Relaxed crystal structures

Ag7GeS6 (P213), relaxed in r2SCAN:
{"group": "P2_13", "cell": {"a": 10.458}, "sites": [["Ag", "12b", 0.468, 0.2444, 0.2636], ["Ag", "12b", 0.0053, 0.3457, 0.3277], ["Ag", "4a", 0.0983, 0.0983, 0.0983], ["Ge", "4a", 0.5, 0.5, 0.5], ["S", "4a", 0.6229, 0.6229, 0.6229], ["S", "12b", 0.6261, 0.3852, 0.3743], ["S", "4a", 0.9652, 0.9652, 0.9652], ["S", "4a", 0.2315, 0.2315, 0.2315]]}

Ag2S (P43212), relaxed in r2SCAN:
{"group": "P4_32_12", "cell": {"a": 4.431, "c": 12.432}, "sites": [["Ag", "8b", 0.3422, 0.0043, 0.1658], ["S", "4a", 0.0004, 0.0004, 0]]}

Ag2S (P212121), relaxed in r2SCAN:
{"group": "P2_12_12_1", "cell": {"a": 6.292, "b": 5.942, "c": 12.782}, "sites": [["Ag", "4a", 0.0268, 0.1956, 0.2002], ["Ag", "4a", 0.0632, 0.6329, 0.0763], ["Ag", "4a", 0.1196, 0.3066, 0.9067], ["Ag", "4a", 0.1235, 0.8196, 0.8646], ["S", "4a", 0.2004, 0.5051, 0.7353], ["S", "4a", 0.2443, 0.0142, 0.0319]]}

Ag7S4 (P21), relaxed in r2SCAN:
{"group": "P2_1", "cell": {"a": 6.106, "b": 5.929, "c": 12.346, "beta": 93.09}, "sites": [["Ag", "2a", 0.0473, 0.1956, 0.9439], ["Ag", "2a", 0.431, 0.1637, 0.4907], ["Ag", "2a", 0.0496, 0.6308, 0.8277], ["Ag", "2a", 0.0916, 0.2889, 0.6483], ["Ag", "2a", 0.6293, 0.204, 0.8197], ["Ag", "2a", 0.1817, 0.7999, 0.6193], ["Ag", "2a", 0.5787, 0.7025, 0.8667], ["S", "2a", 0.198, 0.5014, 0.4814], ["S", "2a", 0.701, 1.0202, 0.0053], ["S", "2a", 0.2526, 0.0155, 0.7874], ["S", "2a", 0.7351, 0.5162, 0.7061]]}

Ag2S (Fd-3m), relaxed in r2SCAN:
{"group": "Fd-3m", "origin": 2, "cell": {"a": 11.322}, "sites": [["Ag", "48f", 0.3541, 0.125, 0.125], ["S", "8a", 0.125, 0.125, 0.125], ["S", "16d", 0.5, 0.5, 0.5]]}

Ag2S (P212121), relaxed in r2SCANh:
{"group": "P2_12_12_1", "cell": {"a": 6.273, "b": 6.001, "c": 12.754}, "sites": [["Ag", "4a", 0.0328, 0.1883, 0.1964], ["Ag", "4a", 0.0643, 0.6375, 0.078], ["Ag", "4a", 0.117, 0.3067, 0.9073], ["Ag", "4a", 0.1172, 0.8205, 0.8632], ["S", "4a", 0.2052, 0.5055, 0.7367], ["S", "4a", 0.2468, 0.012, 0.0293]]}
